Relaxed structures: R-3m KSmS2(10-14) on Pm-3m BaSnO3(110)

2 cells of KSmS2(10-14) on 3 of BaSnO3(110), with [1-210] along [001]; the film is strained by +0.6% and +0.2% in the plane and +0.2% along its normal. The learned potential PET-MAD placed the film on the substrate, for up to three pairs of terminations. DFT then relaxed up to 6 Å on each side of the interface, with the rest of the substrate held and the rest of the film rigid, and the same atoms of each slab alone.

The interface (21 Ba, 14 K, 63 O, 28 S, 14 Sm and 21 Sn atoms), relaxed in r2SCAN+rVV10:
161
Lattice="4.1233 0 0 0 17.4936 0 0 0 53.76" pbc="T T F"
O 2.063 4.47 6.881
O 2.063 10.302 6.881
O 2.063 16.133 6.881
Ba 0.001 5.684 7.889
Ba 0.001 11.515 7.889
Ba 0.001 17.346 7.889
O 0.001 2.621 8.033
O 0.001 8.452 8.033
O 0.001 14.284 8.033
Sn 2.063 2.974 8.13
Sn 2.063 8.805 8.13
Sn 2.063 14.636 8.13
O 2.062 1.304 9.329
O 2.062 7.136 9.329
O 2.062 12.967 9.329
O 2.058 4.23 9.701
O 2.058 10.061 9.701
O 2.058 15.892 9.701
O 4.123 0.017 10.96
Ba 4.121 2.889 11.011
Sn 2.061 5.826 10.964
O 4.123 5.848 10.96
Ba 4.121 8.72 11.011
Sn 2.061 11.657 10.964
O 4.123 11.679 10.96
Ba 4.121 14.551 11.011
Sn 2.061 17.488 10.964
O 2.062 1.458 12.433
O 2.062 4.373 12.433
O 2.062 7.289 12.433
O 2.062 10.205 12.433
O 2.062 13.12 12.433
O 2.062 16.036 12.433
Ba 0 0 13.891
O 0 2.916 13.891
Sn 2.062 2.916 13.891
Ba 0 5.831 13.891
O 0 8.747 13.891
Sn 2.062 8.747 13.891
Ba 0 11.662 13.891
O 0 14.578 13.891
Sn 2.062 14.578 13.891
O 2.062 1.458 15.349
O 2.062 4.373 15.349
O 2.062 7.289 15.349
O 2.062 10.205 15.349
O 2.062 13.12 15.349
O 2.062 16.036 15.349
O 0 0 16.806
Sn 2.062 0 16.806
Ba 0 2.916 16.806
O 0 5.831 16.806
Sn 2.062 5.831 16.806
Ba 0 8.747 16.806
O 0 11.662 16.806
Sn 2.062 11.662 16.806
Ba 0 14.578 16.806
O 2.062 1.458 18.264
O 2.062 4.373 18.264
O 2.062 7.289 18.264
O 2.062 10.205 18.264
O 2.062 13.12 18.264
O 2.062 16.036 18.264
Ba 0 0 19.722
O 0 2.916 19.722
Sn 2.062 2.916 19.722
Ba 0 5.831 19.722
O 0 8.747 19.722
Sn 2.062 8.747 19.722
Ba 0 11.662 19.722
O 0 14.578 19.722
Sn 2.062 14.578 19.722
O 2.062 1.458 21.18
O 2.062 4.373 21.18
O 2.062 7.289 21.18
O 2.062 10.205 21.18
O 2.062 13.12 21.18
O 2.062 16.036 21.18
O 0 0.04 22.581
Ba 0 2.892 22.554
O 0 5.875 22.638
Ba 0 8.728 22.635
O 0 11.657 22.635
Sn 2.062 11.666 22.639
Ba 0 14.585 22.601
Sn 2.062 17.466 22.631
Sn 2.062 5.854 22.677
O 2.062 15.898 23.884
O 2.062 4.325 23.998
O 2.062 10.087 23.957
O 2.062 1.246 24.237
O 2.062 12.973 24.258
O 2.062 7.15 24.373
O 0 2.736 25.349
O 0 14.464 25.343
Sn 2.062 2.869 25.356
Sn 2.062 8.861 25.542
Sn 2.062 14.655 25.458
O 0 8.526 25.638
Ba 0 11.669 25.61
Ba 0 17.399 25.842
Ba 0 5.588 25.878
O 2.062 16.14 26.71
O 2.061 10.398 26.805
O 2.061 4.04 26.893
S 4.122 13.168 28.44
S 4.123 1.2 29.017
Sm 2.061 11.312 28.98
Sm 2.061 3.244 29.063
S 4.123 5.107 29.104
K 2.055 15.811 29.153
K 2.061 7.318 29.315
S 4.122 9.506 29.37
S 2.061 11.64 31.827
S 2.061 2.902 31.899
Sm 4.123 1 31.97
K 4.123 14.054 31.98
Sm 4.123 9.716 32.103
K 4.123 5.374 32.152
S 2.061 16.565 32.16
S 2.061 7.813 32.277
S 0 0.868 34.89
S 0 9.615 34.89
K 2.061 3.42 35.028
Sm 2.061 7.793 35.027
K 2.061 12.166 35.028
Sm 2.061 16.54 35.027
S 4.122 5.969 35.168
S 4.122 14.716 35.168
S 2.062 7.658 37.88
S 2.062 16.404 37.88
K 4.122 1.463 38.017
Sm 4.122 5.836 38.017
K 4.122 10.21 38.017
Sm 4.122 14.583 38.017
S 2.06 4.012 38.157
S 2.06 12.759 38.157
S 0 5.701 40.87
S 0 14.448 40.87
Sm 2.061 3.88 41.006
K 2.061 8.253 41.007
Sm 2.061 12.626 41.006
K 2.061 16.999 41.007
S 4.122 2.055 41.147
S 4.122 10.802 41.147
S 2.061 3.85 43.772
S 2.061 12.597 43.772
Sm 4.123 2.01 43.928
K 4.121 6.312 43.939
Sm 4.123 10.757 43.928
K 4.121 15.059 43.939
S 2.058 0.101 43.999
S 2.058 8.848 43.999
Sm 2.061 8.705 46.633
Sm 2.061 17.452 46.633
S 4.121 1.873 46.668
S 4.121 10.62 46.668
K 2.063 4.42 46.986
S 4.122 6.983 47.004
K 2.063 13.167 46.986
S 4.122 15.73 47.004

The strained slab of R-3m KSmS2(10-14) alone (14 K, 28 S and 14 Sm atoms), relaxed in r2SCAN+rVV10:
56
Lattice="4.1233 0 0 0 17.4936 0 0 0 32" pbc="T T F"
S 0.003 4.907 6.928
K 2.066 7.404 6.925
S 0.003 13.654 6.928
K 2.065 16.15 6.926
S 0.003 1.165 7.23
S 0.003 9.911 7.23
Sm 2.065 3.123 7.273
Sm 2.065 11.87 7.273
Sm 0.003 1.016 10.023
S 2.065 2.982 9.959
K 0.004 5.47 10.04
Sm 0.003 9.763 10.023
S 2.065 11.729 9.96
K 0.004 14.217 10.041
S 2.065 7.884 10.169
S 2.065 16.631 10.169
S 0.004 0.955 12.872
S 0.004 9.702 12.872
K 2.064 3.507 13.01
Sm 2.064 7.881 13.009
K 2.064 12.254 13.01
Sm 2.064 16.627 13.009
S 0.002 6.056 13.15
S 0.002 14.803 13.15
S 2.065 7.745 15.862
S 2.065 16.492 15.862
K 0.003 1.55 15.999
Sm 0.003 5.924 15.999
K 0.003 10.297 15.999
Sm 0.003 14.671 15.999
S 2.064 4.099 16.14
S 2.064 12.846 16.14
S 0.004 5.788 18.852
S 0.004 14.535 18.852
Sm 2.064 3.967 18.988
K 2.064 8.34 18.989
Sm 2.064 12.713 18.988
K 2.064 17.087 18.989
S 0.002 2.143 19.129
S 0.002 10.889 19.129
S 2.064 3.938 21.755
S 2.064 12.684 21.755
Sm 0.003 2.097 21.91
K 0.002 6.4 21.922
Sm 0.003 10.844 21.91
K 0.002 15.147 21.922
S 2.061 0.189 21.981
S 2.061 8.935 21.981
Sm 2.065 0.046 24.616
S 0.001 1.961 24.65
Sm 2.065 8.793 24.616
S 0.001 10.707 24.65
K 2.067 4.507 24.968
S 0.002 7.07 24.986
K 2.067 13.254 24.968
S 0.002 15.817 24.986
